Relaxed surfaces of ScCu4Sn (F-43m)

Miller indices refer to the conventional cell with roughly a = 7.1 Å. A slab's termination, or an adsorbate's site, needn't be the most stable one. Unless it was free, the lattice is the bulk crystal's, which may come from another functional.

A (100) slab (24 Cu, 6 Sc and 6 Sn atoms), relaxed in r2SCAN:
36
Lattice="7.0407 0 0 0 7.0407 0 0 0 25.4611" pbc="T T F"
Sc 0 0 7.773
Cu 4.484 0.771 8.415
Cu 6.277 2.561 8.42
Cu 0.764 4.479 8.42
Cu 2.557 6.27 8.415
Sn 1.931 1.939 9.008
Sn 5.11 5.102 9.008
Cu 4.408 2.641 10.034
Cu 2.633 4.4 10.034
Cu 6.166 0.889 10.203
Cu 0.875 6.151 10.203
Sc 3.52 0 10.93
Sc 0 3.52 10.983
Cu 2.638 2.627 11.821
Cu 4.403 4.414 11.821
Cu 0.909 0.894 11.854
Cu 6.132 6.146 11.854
Sn 5.217 1.76 12.731
Sn 1.824 5.281 12.731
Cu 2.638 0.893 13.64
Cu 0.909 2.626 13.607
Cu 6.132 4.415 13.607
Cu 4.403 6.147 13.64
Sc 0 0 14.478
Sc 3.52 3.52 14.531
Cu 6.166 2.631 15.258
Cu 0.875 4.41 15.258
Cu 4.408 0.88 15.427
Cu 2.633 6.161 15.427
Sn 1.931 1.581 16.453
Sn 5.11 5.459 16.453
Cu 6.277 0.959 17.041
Cu 4.484 2.75 17.047
Cu 2.557 4.291 17.047
Cu 0.764 6.082 17.041
Sc 0 3.52 17.688

A (100) slab with F added as an adsorbate (24 Cu, 1 F, 6 Sc and 6 Sn atoms), relaxed in r2SCAN with the first 19 atoms held:
37
Lattice="7.0407 0 0 0 7.0407 0 0 0 25.4611" pbc="T T F"
Sc 0 0 6.523
Cu 4.484 0.771 7.165
Cu 6.277 2.561 7.17
Cu 0.764 4.479 7.17
Cu 2.557 6.27 7.165
Sn 1.931 1.939 7.758
Sn 5.11 5.102 7.758
Cu 4.408 2.641 8.784
Cu 2.633 4.4 8.784
Cu 6.166 0.889 8.953
Cu 0.875 6.151 8.953
Sc 3.52 0 9.68
Sc 0 3.52 9.733
Cu 0.909 0.894 10.604
Cu 2.638 2.627 10.571
Cu 4.403 4.414 10.571
Cu 6.132 6.146 10.604
Sn 5.217 1.76 11.481
Sn 1.824 5.281 11.481
Cu 2.637 0.892 12.386
Cu 0.91 2.623 12.365
Cu 6.131 4.418 12.366
Cu 4.403 6.149 12.385
Sc 0 0.001 13.222
Sc 3.52 3.52 13.273
Cu 6.17 2.64 14.03
Cu 0.871 4.401 14.03
Cu 4.405 0.876 14.163
Cu 2.638 6.162 14.163
Sn 1.883 1.63 15.15
Sn 5.159 5.409 15.15
Cu 0.765 6.092 15.749
Cu 6.277 0.949 15.752
Cu 4.471 2.748 15.759
Cu 2.567 4.289 15.763
Sc 7.04 3.521 16.735
F 0.018 3.503 18.554
